Relaxed structures from a DFT study of interstitial O in amorphous In-Ga-Zn oxide (In:Ga:Zn = 2:1:2)

They can include metastable forms and reference structures, such as a clean host or a free molecule. Learned potentials proposed many of the starting structures, and made any amorphous part.

A periodic cell (Ga14In28O92Zn28), relaxed in r2SCAN:
162
Lattice="12.6937 0 0 0 12.6937 0 0 0 12.6937" pbc="T T T"
Zn 12.169 4.382 0.082
O 10.055 0.339 0.152
O 3.867 6.25 0.225
In 10.394 9.08 0.234
Zn 6.871 9.885 0.281
Ga 5.596 6.848 0.372
O 8.792 10.569 0.384
O 7.261 7.994 0.462
O 0.419 12.612 0.611
In 2.782 4.64 1.138
O 2.807 1.819 1.178
Ga 4.662 2.031 1.326
In 1.031 10.632 1.277
O 5.903 11.259 1.324
O 1.672 8.617 1.418
In 11.576 1.204 1.46
O 4.713 3.836 1.534
Ga 9.136 12.002 1.529
In 8.125 2.83 1.743
In 12.448 7.296 1.659
O 11.817 9.89 1.689
O 11.89 5.113 1.808
O 10.126 7.732 1.865
O 7.944 0.751 2.003
O 1.726 6.271 2.129
O 6.172 6.286 2.101
In 8.201 6.999 2.076
O 10.142 2.678 2.338
In 4.146 10.723 2.33
O 4.325 8.707 2.603
O 5.15 0.945 2.709
O 10.602 12.284 2.715
Ga 2.708 7.753 2.838
O 2.253 11.343 2.849
Ga 6.551 12.309 2.826
Ga 10.703 4.323 2.982
In 2.007 1.711 3.085
O 2.254 3.768 3.065
O 8.146 11.321 3.14
O 0.005 1.565 3.169
O 7.141 3.674 3.246
O 9.262 5.484 3.229
In 5.264 4.713 3.397
Zn 11.323 10.501 3.46
O 7.582 8.283 3.635
In 0.923 5.188 3.742
O 12.327 7.068 3.746
O 3.811 6.426 3.899
Zn 10.374 7.226 3.902
In 5.634 7.677 3.911
In 9.275 0.563 4.037
O 5.252 11.439 4.068
O 1.993 8.546 4.437
O 11.88 4.149 4.49
O 10.355 9.102 4.577
In 8.476 9.883 4.587
Zn 1.927 10.661 4.688
In 4.803 0.839 4.819
O 7.272 0.909 4.78
O 4.97 3.042 4.817
O 2.713 1.036 4.931
Zn 11.997 2.131 4.868
Zn 6.954 2.846 4.961
Zn 8.254 5.45 5.03
O 6.37 5.888 4.968
Zn 0.021 8.546 5.016
O 12.629 10.604 4.975
O 10.082 2.114 5.106
O 9.961 6.189 5.658
O 9.628 11.924 5.657
O 1.286 5.631 5.773
In 3.024 7.287 5.832
O 4.977 8.317 5.917
O 7.231 10.477 6.103
O 3.048 10.833 6.228
O 0.028 0.93 6.256
O 7.968 3.838 6.298
In 11.884 5.413 6.322
In 5.09 10.492 6.254
Zn 4.236 3.754 6.444
Ga 1.783 1.415 6.496
In 11.562 11.685 6.545
Ga 9.525 2.879 6.632
O 12.035 7.596 6.572
O 5.419 12.65 6.634
In 7.646 12.563 6.583
Zn 6.007 6.742 6.751
O 3.773 5.604 6.883
O 2.272 3.152 7.045
In 10.013 7.769 7.041
O 7.874 7.719 7.09
O 10.87 3.854 7.395
Ga 2.083 4.989 7.48
O 2.11 8.194 7.555
O 8.586 1.667 7.74
O 5.205 2.613 7.655
O 9.981 9.694 7.809
Zn 2.178 10.215 7.815
In 7.856 9.654 8.042
O 2.375 0.72 8.132
Zn 4.421 0.83 8.068
O 0.311 10.824 8.063
Zn 0.368 7.626 8.177
In 6.957 3.474 8.274
O 6.356 5.546 8.269
O 0.519 5.635 8.315
O 5.899 10.54 8.466
O 8.177 11.828 8.477
O 11.067 12.458 8.535
Zn 7.953 6.568 8.802
Zn 0.594 12.594 8.784
O 9.974 6.484 8.91
Ga 9.52 0.628 9.023
Zn 2.305 2.633 9.163
Zn 11.282 10.198 9.173
O 2.913 4.669 9.331
In 10.441 4.315 9.374
O 4.574 7.411 9.443
Zn 2.786 7.945 9.365
O 3.233 9.931 9.538
O 8.382 4.243 9.615
O 12.025 8.325 9.645
O 5.467 0.599 9.708
O 0.492 3.192 9.711
O 7.327 8.384 9.705
Ga 6.765 12.006 9.705
In 4.853 5.446 9.813
O 10.431 2.147 10.049
In 5.355 9.235 10.015
O 5.762 3.556 10.321
In 1.105 5.174 10.405
Ga 10.928 7.067 10.549
O 8.408 0.377 10.584
O 0.462 0.48 10.634
Ga 12.185 2.083 10.711
O 3.143 1.978 10.804
Ga 4.97 1.993 10.834
O 1.771 7.218 10.839
O 11.559 5.294 10.894
O 10.872 10.588 11.108
Zn 0.495 8.688 11.188
Zn 2.904 10.618 11.245
O 6.351 10.961 11.198
Zn 7.34 4.287 11.317
Zn 7.75 7.453 11.329
O 6.399 5.991 11.52
O 9.569 7.788 11.486
Zn 9.318 11.642 11.474
Zn 9.316 1.824 11.724
Zn 12.273 11.744 11.688
O 1.044 10.381 11.811
In 2.05 0.845 12.191
O 5.132 8.7 12.182
O 1.371 4.516 12.355
O 12.014 7.716 12.371
Zn 5.293 12.182 12.35
O 5.537 1.433 12.51
O 11.885 2.495 12.475
O 8.407 3.293 12.499
O 3.791 9.232 12.474
O 3.37 11.958 12.513
Zn 2.605 7.641 12.594

A periodic cell (Ga14In28O92Zn28), relaxed in HSE06:
162
Lattice="12.6937 0 0 0 12.6937 0 0 0 12.6937" pbc="T T T"
Zn 12.188 4.382 0.077
O 10.053 0.358 0.162
In 10.4 9.078 0.242
O 3.873 6.271 0.272
Zn 6.872 9.909 0.277
Ga 5.603 6.853 0.367
O 8.807 10.578 0.399
O 7.243 8.016 0.477
O 0.428 12.597 0.613
O 2.815 1.758 1.211
In 2.772 4.675 1.155
Ga 4.654 2.029 1.343
In 1.038 10.614 1.273
O 5.894 11.268 1.34
In 11.585 1.203 1.449
O 1.67 8.604 1.421
Ga 9.145 12.014 1.536
O 4.668 3.83 1.57
In 12.452 7.302 1.664
O 11.823 9.899 1.688
In 8.159 2.816 1.75
O 11.88 5.148 1.783
O 10.104 7.753 1.867
O 7.962 0.751 2.021
O 6.186 6.282 2.094
In 8.192 7.022 2.079
O 1.717 6.278 2.157
O 10.173 2.716 2.296
In 4.172 10.711 2.375
O 4.319 8.705 2.626
O 5.184 0.965 2.727
O 10.598 12.294 2.722
Ga 2.704 7.753 2.846
O 2.27 11.287 2.837
Ga 6.563 12.322 2.835
O 2.187 3.775 3.035
Ga 10.705 4.356 2.954
In 1.99 1.736 3.09
O 0.004 1.541 3.158
O 7.156 3.664 3.231
O 9.262 5.506 3.219
O 8.151 11.326 3.157
In 5.296 4.711 3.388
Zn 11.317 10.5 3.462
O 7.553 8.285 3.634
O 12.313 7.082 3.74
In 0.909 5.205 3.753
O 3.819 6.419 3.902
Zn 10.365 7.244 3.903
In 5.621 7.659 3.908
In 9.282 0.525 4.065
O 5.261 11.454 4.076
O 11.864 4.168 4.471
O 1.989 8.52 4.452
O 10.325 9.122 4.566
In 8.447 9.868 4.579
Zn 1.925 10.632 4.685
In 4.8 0.844 4.816
O 7.29 0.894 4.79
Zn 11.981 2.144 4.833
O 4.98 3.044 4.813
O 2.719 1.063 4.921
Zn 6.96 2.829 4.944
Zn 8.261 5.428 5.012
O 6.376 5.882 4.955
Zn 0.013 8.537 5.034
O 12.627 10.599 4.983
O 10.071 2.116 5.081
O 9.948 6.199 5.663
O 9.658 11.939 5.692
O 1.251 5.621 5.775
In 3.038 7.289 5.835
O 4.979 8.319 5.905
O 7.234 10.483 6.101
O 0.039 0.953 6.233
O 3.065 10.807 6.218
O 7.971 3.821 6.291
In 11.862 5.413 6.31
In 5.099 10.497 6.259
Zn 4.234 3.755 6.439
Ga 1.791 1.431 6.491
In 11.605 11.732 6.536
Ga 9.528 2.867 6.619
O 12.005 7.583 6.581
In 7.651 12.557 6.586
O 5.423 12.657 6.622
Zn 6.032 6.751 6.729
O 3.747 5.604 6.873
O 2.276 3.16 7.037
O 7.858 7.735 7.09
In 9.994 7.749 7.066
O 10.851 3.867 7.392
Ga 2.067 4.987 7.472
O 2.101 8.172 7.556
O 8.61 1.65 7.724
O 5.221 2.629 7.656
Zn 2.187 10.188 7.803
O 9.944 9.648 7.851
In 7.846 9.661 8.044
O 2.389 0.738 8.119
Zn 4.449 0.841 8.069
O 0.327 10.84 8.05
Zn 0.355 7.605 8.174
In 6.963 3.484 8.261
O 6.36 5.542 8.261
O 0.517 5.625 8.319
O 5.899 10.53 8.46
O 8.159 11.83 8.474
O 11.066 12.438 8.527
Zn 7.918 6.607 8.804
Zn 0.646 12.584 8.798
O 9.929 6.469 8.922
Ga 9.532 0.62 9.011
Zn 2.31 2.646 9.176
Zn 11.27 10.207 9.161
O 2.911 4.678 9.328
In 10.42 4.308 9.37
Zn 2.802 7.931 9.36
O 4.587 7.397 9.46
O 3.25 9.914 9.527
O 8.376 4.173 9.62
O 12.005 8.312 9.64
O 5.483 0.615 9.717
O 0.503 3.196 9.726
O 7.323 8.394 9.712
Ga 6.772 12.016 9.716
In 4.852 5.435 9.788
In 5.356 9.231 10.003
O 10.449 2.143 10.052
O 5.736 3.568 10.329
In 1.105 5.178 10.4
Ga 10.904 7.06 10.54
O 8.432 0.361 10.57
O 0.474 0.481 10.635
Ga 12.197 2.081 10.713
O 3.139 1.976 10.818
Ga 4.962 2 10.846
O 1.765 7.221 10.83
O 11.546 5.293 10.87
O 10.887 10.59 11.11
Zn 0.466 8.668 11.187
Zn 2.896 10.588 11.239
O 6.352 10.97 11.197
Zn 7.325 4.28 11.318
Zn 7.747 7.484 11.351
O 6.413 5.998 11.527
O 9.572 7.792 11.5
Zn 9.344 11.645 11.493
Zn 9.297 1.823 11.702
Zn 12.301 11.731 11.685
O 1.046 10.353 11.818
In 2.054 0.84 12.203
O 5.116 8.703 12.152
O 1.387 4.563 12.354
O 12.004 7.714 12.392
Zn 5.282 12.186 12.357
O 5.519 1.442 12.522
O 11.946 2.487 12.481
O 8.372 3.266 12.504
O 3.807 9.219 12.462
O 3.368 11.965 12.453
Zn 2.608 7.642 12.586

A periodic cell (Ga14In28O92Zn28, charge -1, net moment 1 μB), relaxed in r2SCAN:
162
Lattice="12.6937 0 0 0 12.6937 0 0 0 12.6937" pbc="T T T"
Zn 12.112 4.347 0.11
O 10.019 0.228 0.171
O 3.981 6.214 0.225
In 10.366 9.1 0.269
Zn 6.657 9.833 0.324
Ga 5.793 6.283 0.499
O 6.916 7.938 0.499
O 8.698 10.492 0.469
O 0.351 12.583 0.631
O 7.447 5.131 0.724
O 2.72 1.787 1.218
In 2.704 4.796 1.176
O 2.334 8.935 1.298
In 1.079 10.629 1.272
Ga 4.562 2.068 1.371
O 5.815 11.27 1.385
In 11.487 1.172 1.475
O 4.601 3.878 1.614
Ga 9.02 11.989 1.558
In 7.993 3.014 1.699
In 12.219 7.233 1.725
O 11.803 5.08 1.837
O 11.95 9.698 1.776
O 10.023 7.724 1.87
In 8.143 6.84 2.018
O 7.908 0.805 2.064
O 1.595 6.494 2.111
O 10.024 2.698 2.321
O 6.029 6.303 2.381
In 4.048 10.745 2.395
O 10.529 12.238 2.724
O 5.089 1.015 2.764
Ga 2.749 7.859 2.844
O 4.401 8.809 2.906
O 2.17 11.439 2.912
Ga 6.473 12.369 2.858
O 2.118 3.852 3.027
Ga 10.632 4.292 3.05
In 1.898 1.77 3.101
O 12.591 1.585 3.183
O 8.041 11.326 3.163
O 7.045 3.658 3.336
O 9.223 5.472 3.343
In 5.161 4.694 3.538
Zn 11.313 10.516 3.453
O 7.683 8.135 3.72
In 0.865 5.297 3.764
O 12.175 7.031 3.824
O 3.678 6.436 3.93
In 9.197 0.628 4.01
Zn 10.192 7.24 3.987
In 5.677 7.669 4.063
O 5.171 11.514 4.12
O 1.869 8.58 4.411
O 11.847 4.154 4.524
O 10.334 9.139 4.561
In 8.434 9.877 4.571
Zn 1.84 10.68 4.704
O 7.205 0.918 4.816
In 4.704 0.855 4.862
Zn 11.936 2.148 4.909
O 4.897 3.041 4.94
O 2.618 1.129 4.954
Zn 6.9 2.842 5.042
Zn 12.585 8.564 5.043
O 12.558 10.632 5.014
O 10.013 2.157 5.121
Zn 8.139 5.476 5.138
O 6.245 5.87 5.141
O 9.567 11.97 5.648
O 1.21 5.644 5.819
O 9.86 6.188 5.76
In 2.929 7.312 5.818
O 4.889 8.332 6.003
O 7.165 10.454 6.094
O 2.976 10.864 6.229
O 12.654 0.958 6.29
In 11.806 5.428 6.332
In 5.016 10.514 6.257
O 7.901 3.832 6.387
Ga 1.712 1.448 6.544
Zn 4.212 3.762 6.585
O 11.943 7.602 6.626
In 11.489 11.699 6.565
In 7.588 12.549 6.575
Ga 9.47 2.891 6.673
O 5.353 12.666 6.678
O 3.704 5.624 6.909
Zn 5.801 6.746 6.929
O 2.213 3.171 7.127
O 7.788 7.705 7.175
In 9.928 7.731 7.171
O 10.818 3.872 7.442
Ga 2.021 5.013 7.522
O 2.015 8.196 7.528
O 8.546 1.674 7.787
O 5.147 2.617 7.805
Zn 2.106 10.226 7.807
O 9.917 9.678 7.873
Zn 4.372 0.81 8.142
In 7.777 9.657 8.052
O 0.232 10.802 8.07
O 2.318 0.716 8.156
Zn 0.298 7.644 8.218
O 6.332 5.478 8.319
In 6.942 3.433 8.413
O 0.487 5.661 8.391
O 5.839 10.561 8.511
O 8.118 11.822 8.451
O 11.023 12.425 8.557
Zn 0.588 12.539 8.825
Zn 7.855 6.573 8.899
Ga 9.484 0.593 9.023
O 9.897 6.487 9.013
Zn 2.274 2.643 9.222
O 4.583 7.409 9.206
Zn 11.247 10.167 9.219
Zn 2.776 7.958 9.309
In 10.403 4.313 9.434
O 2.882 4.674 9.382
O 3.089 9.955 9.496
O 12.001 8.3 9.737
Ga 6.744 11.997 9.738
O 5.429 0.575 9.777
O 0.475 3.215 9.786
O 8.356 4.245 9.756
In 4.809 5.45 9.817
O 7.272 8.432 9.754
O 10.425 2.119 10.038
In 5.262 9.23 10.014
O 5.749 3.563 10.437
In 1.094 5.221 10.469
O 8.407 0.302 10.567
Ga 10.864 7.069 10.642
O 0.421 0.452 10.664
Ga 12.166 2.065 10.728
O 3.108 1.921 10.832
Ga 4.947 1.996 10.888
O 1.916 7.241 10.901
O 11.521 5.296 10.954
O 10.789 10.546 11.166
O 6.33 6.031 11.308
Zn 0.559 8.593 11.275
Zn 2.933 10.473 11.325
O 6.446 11.001 11.283
Zn 7.634 7.579 11.41
Zn 7.366 4.36 11.508
Zn 9.155 11.521 11.519
O 9.483 7.744 11.607
Zn 9.373 1.699 11.713
Zn 12.213 11.703 11.709
O 1.002 10.354 11.815
O 4.429 9.208 11.916
In 2.034 0.769 12.224
O 8.118 2.87 12.376
O 1.313 4.519 12.404
O 11.978 7.703 12.416
Zn 5.234 12.143 12.374
O 11.76 2.471 12.483
Zn 3.137 7.881 12.478
O 5.399 1.398 12.576
O 3.307 11.853 12.615

A periodic cell (Ga14In28O92Zn28, charge -1, net moment 1 μB), relaxed in HSE06:
162
Lattice="12.6937 0 0 0 12.6937 0 0 0 12.6937" pbc="T T T"
Zn 12.138 4.358 0.113
O 10.012 0.277 0.189
O 3.973 6.237 0.257
In 10.385 9.113 0.253
Zn 6.723 9.887 0.329
Ga 5.782 6.351 0.474
O 6.911 7.979 0.5
O 8.732 10.524 0.482
O 0.363 12.563 0.641
O 7.455 5.23 0.939
In 2.703 4.825 1.191
O 2.738 1.742 1.252
O 2.284 8.883 1.286
In 1.106 10.611 1.26
Ga 4.567 2.062 1.385
O 5.824 11.289 1.406
In 11.506 1.181 1.474
O 4.572 3.867 1.644
Ga 9.045 12.016 1.572
In 8.05 3.003 1.742
In 12.223 7.265 1.73
O 11.796 5.13 1.818
O 11.968 9.713 1.765
O 10.033 7.787 1.872
O 7.936 0.817 2.094
O 1.583 6.489 2.138
In 8.162 6.953 2.051
O 10.072 2.738 2.319
O 6.041 6.283 2.351
In 4.097 10.744 2.447
O 10.542 12.251 2.737
O 5.122 1.024 2.78
Ga 2.738 7.857 2.839
O 4.391 8.796 2.884
O 2.206 11.377 2.897
Ga 6.501 12.389 2.881
O 2.077 3.875 3.011
Ga 10.641 4.343 3.029
In 1.901 1.817 3.112
O 12.612 1.572 3.175
O 8.063 11.337 3.18
O 7.082 3.66 3.354
O 9.248 5.533 3.352
Zn 11.314 10.5 3.447
In 5.198 4.682 3.525
O 7.614 8.188 3.71
In 0.849 5.317 3.772
O 12.178 7.056 3.821
O 3.7 6.439 3.924
Zn 10.218 7.244 4.029
In 9.213 0.58 4.051
In 5.642 7.654 4.055
O 5.194 11.517 4.133
O 1.876 8.556 4.422
O 11.837 4.176 4.511
O 10.303 9.148 4.553
In 8.417 9.88 4.584
Zn 1.84 10.65 4.693
O 7.222 0.879 4.828
In 4.698 0.843 4.866
O 2.625 1.147 4.947
Zn 11.923 2.162 4.872
O 4.894 3.032 4.909
Zn 6.891 2.796 5.028
O 12.556 10.623 5.02
O 10.013 2.136 5.116
Zn 8.149 5.432 5.103
O 6.255 5.871 5.114
Zn 12.591 8.559 5.074
O 9.589 11.956 5.683
O 1.182 5.639 5.818
O 9.848 6.179 5.791
In 2.936 7.302 5.816
O 4.884 8.331 5.99
O 7.169 10.447 6.114
O 2.992 10.844 6.212
O 12.659 0.972 6.265
In 11.791 5.419 6.332
In 5.023 10.505 6.268
O 7.904 3.799 6.36
Ga 1.712 1.455 6.537
Zn 4.177 3.748 6.546
O 11.909 7.587 6.635
In 11.528 11.748 6.557
In 7.598 12.529 6.596
Ga 9.475 2.87 6.67
O 5.357 12.646 6.666
O 3.68 5.614 6.886
Zn 5.831 6.747 6.901
O 2.201 3.175 7.113
O 7.765 7.705 7.186
In 9.905 7.697 7.211
O 10.812 3.866 7.437
Ga 2.01 5.012 7.518
O 1.994 8.175 7.513
O 5.153 2.588 7.725
O 8.566 1.631 7.754
Zn 2.096 10.204 7.777
O 9.868 9.619 7.928
O 2.32 0.728 8.144
Zn 4.381 0.795 8.13
In 7.76 9.643 8.078
O 0.232 10.823 8.053
Zn 0.28 7.619 8.217
In 6.908 3.432 8.329
O 6.309 5.473 8.315
O 0.482 5.646 8.39
O 5.834 10.541 8.528
O 8.095 11.811 8.477
O 11.006 12.407 8.553
Zn 0.623 12.531 8.844
Zn 7.819 6.579 8.895
Ga 9.484 0.594 9.029
O 9.854 6.46 9.038
Zn 2.261 2.652 9.229
O 4.571 7.393 9.22
Zn 11.225 10.176 9.208
Zn 2.774 7.961 9.293
In 10.392 4.294 9.427
O 2.879 4.678 9.375
O 3.082 9.953 9.459
O 8.351 4.14 9.641
O 11.973 8.289 9.73
O 5.414 0.565 9.778
O 0.469 3.215 9.798
In 4.805 5.452 9.822
O 7.245 8.413 9.773
Ga 6.726 11.986 9.75
In 5.247 9.206 10.012
O 10.432 2.118 10.065
O 5.685 3.531 10.366
In 1.094 5.216 10.461
O 8.408 0.32 10.571
Ga 10.847 7.057 10.644
O 0.424 0.453 10.668
Ga 12.168 2.064 10.746
O 3.08 1.917 10.847
Ga 4.909 1.976 10.886
O 11.508 5.287 10.934
O 1.89 7.236 10.87
O 10.801 10.558 11.175
Zn 7.311 4.251 11.338
Zn 0.534 8.58 11.263
Zn 2.924 10.478 11.289
O 6.445 11.015 11.304
O 6.335 5.983 11.353
Zn 7.64 7.551 11.423
Zn 9.194 11.563 11.535
O 9.485 7.756 11.612
Zn 9.302 1.727 11.719
Zn 12.246 11.692 11.712
O 1.01 10.333 11.81
O 4.385 9.2 11.876
In 2.02 0.775 12.247
O 8.251 3.062 12.445
O 1.335 4.566 12.403
O 11.969 7.702 12.425
Zn 5.222 12.152 12.393
O 11.876 2.464 12.514
Zn 3.102 7.876 12.458
O 5.406 1.422 12.576
O 3.302 11.874 12.555

A periodic cell (Ga14In28O92Zn28, charge -2), relaxed in r2SCAN:
162
Lattice="12.6937 0 0 0 12.6937 0 0 0 12.6937" pbc="T T T"
Zn 12.124 4.351 0.117
O 10.052 0.199 0.161
O 3.997 6.231 0.298
In 10.36 9.086 0.276
Zn 6.682 9.827 0.32
Ga 5.842 6.223 0.526
O 6.925 7.948 0.516
O 8.711 10.491 0.465
O 0.358 12.581 0.635
O 7.579 5.199 0.7
O 2.726 1.79 1.213
In 2.714 4.813 1.185
O 2.411 8.983 1.325
In 1.088 10.632 1.276
Ga 4.574 2.067 1.357
O 5.802 11.255 1.37
In 11.487 1.171 1.48
In 8.005 3.159 1.641
O 4.619 3.877 1.596
Ga 9.022 11.992 1.556
In 12.193 7.221 1.747
O 11.797 5.074 1.841
O 11.959 9.698 1.781
O 10.023 7.724 1.884
In 8.143 6.795 2.016
O 7.919 0.803 2.072
O 1.577 6.526 2.107
O 10.018 2.697 2.332
O 5.991 6.335 2.421
In 4.038 10.73 2.386
O 5.089 1.008 2.748
O 10.525 12.246 2.731
Ga 6.474 12.363 2.827
Ga 2.756 7.862 2.868
O 2.169 11.46 2.915
O 2.111 3.856 3.015
O 4.389 8.832 3.014
In 1.906 1.767 3.095
Ga 10.645 4.282 3.069
O 8.027 11.295 3.138
O 12.598 1.579 3.187
O 7.046 3.66 3.329
O 9.24 5.458 3.377
Zn 11.316 10.534 3.449
In 5.17 4.71 3.528
In 0.892 5.316 3.779
O 12.158 7.012 3.849
O 7.735 8.092 3.768
In 9.174 0.684 3.975
O 3.615 6.421 3.952
Zn 10.164 7.245 4
In 5.707 7.665 4.08
O 5.176 11.519 4.109
O 1.84 8.59 4.418
O 11.872 4.146 4.529
O 10.354 9.148 4.565
In 8.447 9.883 4.565
Zn 1.834 10.683 4.699
O 7.195 0.936 4.827
In 4.726 0.863 4.853
Zn 11.944 2.143 4.916
O 4.886 3.053 4.914
O 2.634 1.139 4.95
Zn 6.895 2.863 5.036
Zn 12.562 8.572 5.044
O 12.553 10.65 5.015
O 10.023 2.158 5.135
Zn 8.127 5.493 5.157
O 6.228 5.87 5.174
O 9.551 11.982 5.611
O 1.201 5.643 5.838
O 9.857 6.191 5.783
In 2.922 7.323 5.823
O 4.884 8.335 6.012
O 7.168 10.438 6.091
In 5.013 10.51 6.226
O 2.97 10.866 6.224
O 12.665 0.952 6.29
In 11.799 5.431 6.323
O 7.902 3.838 6.386
Ga 1.722 1.444 6.538
Zn 4.215 3.771 6.568
O 11.944 7.607 6.636
In 11.461 11.695 6.556
In 7.589 12.541 6.561
Ga 9.467 2.898 6.681
O 5.349 12.642 6.668
O 3.695 5.623 6.908
Zn 5.762 6.761 6.97
O 2.211 3.168 7.135
O 7.8 7.694 7.196
In 9.934 7.732 7.19
O 10.83 3.867 7.441
Ga 2.023 5.012 7.531
O 2.006 8.207 7.526
O 5.161 2.584 7.735
O 8.54 1.684 7.794
Zn 2.092 10.241 7.803
O 9.931 9.694 7.869
Zn 4.369 0.798 8.127
In 7.78 9.645 8.058
O 0.212 10.804 8.073
O 2.311 0.705 8.152
Zn 0.304 7.633 8.223
O 6.317 5.472 8.318
In 6.925 3.43 8.405
O 0.492 5.658 8.408
O 8.122 11.82 8.432
O 5.849 10.553 8.52
O 11.03 12.476 8.525
Zn 0.538 12.566 8.803
Zn 7.87 6.531 8.909
Ga 9.48 0.604 9.023
O 9.932 6.493 9.016
O 4.582 7.42 9.124
Zn 2.264 2.639 9.218
Zn 11.272 10.136 9.224
Zn 2.78 7.973 9.306
In 10.421 4.309 9.435
O 2.886 4.674 9.389
O 3.081 9.965 9.481
O 8.368 4.298 9.693
Ga 6.743 11.98 9.725
O 5.429 0.563 9.761
O 0.464 3.21 9.795
In 4.81 5.472 9.831
O 12.024 8.288 9.752
O 7.288 8.415 9.768
In 5.281 9.2 10.008
O 10.41 2.124 10.068
O 5.74 3.542 10.376
In 1.103 5.22 10.475
O 8.411 0.269 10.555
O 0.408 0.446 10.662
Ga 12.154 2.06 10.744
Ga 10.869 7.065 10.654
O 3.105 1.916 10.818
Ga 4.949 1.988 10.871
O 1.947 7.239 10.909
O 11.529 5.291 10.966
O 10.8 10.535 11.152
O 6.246 6.053 11.316
Zn 0.577 8.571 11.297
Zn 2.923 10.477 11.305
O 6.456 10.997 11.282
Zn 7.624 7.516 11.431
Zn 7.392 4.356 11.459
Zn 9.161 11.496 11.507
O 9.481 7.757 11.591
Zn 9.324 1.659 11.74
Zn 12.209 11.7 11.721
O 0.998 10.34 11.825
O 4.42 9.221 11.888
In 2.03 0.777 12.219
O 8.045 2.798 12.36
O 1.325 4.532 12.411
O 11.978 7.694 12.429
Zn 5.221 12.122 12.357
O 11.815 2.468 12.508
Zn 3.181 7.882 12.5
O 5.37 1.374 12.555
O 3.291 11.851 12.603

A periodic cell (Ga14In28O92Zn28, charge -2), relaxed in HSE06:
162
Lattice="12.6937 0 0 0 12.6937 0 0 0 12.6937" pbc="T T T"
Zn 12.138 4.357 0.105
O 10.048 0.227 0.177
O 4.006 6.223 0.303
In 10.367 9.085 0.274
Zn 6.721 9.855 0.332
Ga 5.849 6.23 0.519
O 6.918 7.962 0.521
O 8.74 10.508 0.489
O 0.371 12.563 0.641
O 7.582 5.214 0.702
O 2.73 1.746 1.25
In 2.706 4.841 1.196
O 2.378 8.934 1.31
In 1.103 10.604 1.268
Ga 4.567 2.061 1.38
O 5.809 11.266 1.397
In 11.499 1.176 1.47
In 8.035 3.176 1.648
O 4.576 3.865 1.635
Ga 9.039 12.013 1.57
In 12.187 7.234 1.747
O 11.786 5.11 1.811
O 11.964 9.702 1.777
O 10.009 7.737 1.876
In 8.137 6.807 2.01
O 7.944 0.808 2.106
O 1.562 6.522 2.13
O 10.042 2.742 2.285
O 5.989 6.328 2.412
In 4.072 10.739 2.43
O 10.532 12.262 2.741
O 5.111 1.015 2.77
Ga 6.496 12.381 2.848
Ga 2.739 7.867 2.871
O 2.187 11.393 2.904
O 2.069 3.881 3.001
Ga 10.647 4.317 3.034
O 4.371 8.835 3.012
In 1.895 1.818 3.108
O 12.603 1.583 3.17
O 8.042 11.307 3.166
O 7.056 3.657 3.322
O 9.237 5.477 3.363
Zn 11.308 10.531 3.448
In 5.193 4.703 3.522
O 7.691 8.098 3.746
In 0.878 5.339 3.787
O 12.143 7.027 3.842
In 9.18 0.643 4.011
O 3.619 6.434 3.952
Zn 10.156 7.261 3.995
In 5.676 7.647 4.059
O 5.19 11.528 4.123
O 1.83 8.565 4.434
O 11.854 4.168 4.503
O 10.316 9.165 4.552
In 8.408 9.856 4.556
Zn 1.826 10.65 4.695
O 7.205 0.915 4.843
In 4.72 0.866 4.858
O 2.637 1.162 4.941
Zn 11.925 2.16 4.881
O 4.893 3.052 4.911
Zn 6.898 2.842 5.023
O 12.544 10.644 5.023
O 10.009 2.165 5.112
Zn 8.125 5.467 5.131
Zn 12.548 8.565 5.064
O 6.226 5.867 5.156
O 9.579 12.008 5.655
O 1.16 5.627 5.84
O 9.834 6.205 5.778
In 2.937 7.325 5.825
O 4.888 8.34 5.994
O 7.171 10.436 6.099
In 5.018 10.512 6.208
O 2.983 10.84 6.208
O 12.674 0.978 6.259
In 11.766 5.431 6.296
O 7.9 3.823 6.376
Ga 1.728 1.458 6.535
In 11.507 11.756 6.545
Zn 4.214 3.77 6.566
O 11.907 7.589 6.643
In 7.595 12.526 6.57
Ga 9.465 2.891 6.67
O 5.349 12.636 6.659
O 3.667 5.62 6.89
Zn 5.802 6.77 6.945
O 2.216 3.172 7.131
O 7.774 7.701 7.204
In 9.906 7.708 7.214
O 10.81 3.886 7.432
Ga 2.009 5.008 7.521
O 1.993 8.186 7.518
O 5.176 2.585 7.729
O 8.559 1.677 7.784
Zn 2.092 10.217 7.784
O 9.885 9.639 7.923
O 2.32 0.715 8.139
Zn 4.395 0.796 8.133
In 7.767 9.643 8.074
O 0.22 10.821 8.06
Zn 0.288 7.606 8.216
O 6.311 5.465 8.312
In 6.923 3.434 8.397
O 0.507 5.65 8.424
O 8.108 11.825 8.438
O 5.86 10.549 8.545
O 11.032 12.468 8.518
Zn 0.585 12.553 8.826
Zn 7.839 6.546 8.919
Ga 9.489 0.598 9.012
O 9.895 6.477 9.026
O 4.583 7.406 9.133
Zn 2.277 2.649 9.232
Zn 11.262 10.138 9.211
Zn 2.784 7.968 9.296
In 10.403 4.306 9.429
O 2.9 4.676 9.39
O 3.084 9.958 9.458
O 8.362 4.253 9.689
O 12.009 8.277 9.745
Ga 6.746 11.976 9.743
O 5.443 0.568 9.774
O 0.482 3.209 9.808
In 4.817 5.466 9.825
O 7.271 8.41 9.778
In 5.271 9.184 9.997
O 10.428 2.131 10.07
O 5.726 3.539 10.374
O 8.441 0.264 10.549
In 1.118 5.217 10.47
Ga 10.856 7.061 10.647
O 0.421 0.449 10.67
Ga 12.167 2.062 10.747
O 3.106 1.905 10.834
Ga 4.946 1.987 10.884
O 11.518 5.289 10.943
O 1.937 7.237 10.894
O 10.819 10.54 11.159
O 6.251 6.046 11.312
Zn 0.558 8.555 11.292
Zn 2.923 10.466 11.288
O 6.475 11.015 11.31
Zn 7.625 7.527 11.447
Zn 7.378 4.34 11.456
Zn 9.196 11.511 11.528
O 9.484 7.773 11.587
Zn 9.311 1.668 11.724
Zn 12.243 11.687 11.722
O 1.011 10.318 11.826
O 4.407 9.21 11.856
In 2.037 0.771 12.239
O 8.043 2.802 12.381
O 1.339 4.563 12.409
O 11.967 7.694 12.439
Zn 5.223 12.129 12.376
O 11.866 2.463 12.514
Zn 3.181 7.868 12.489
O 5.36 1.387 12.573
O 3.296 11.856 12.562
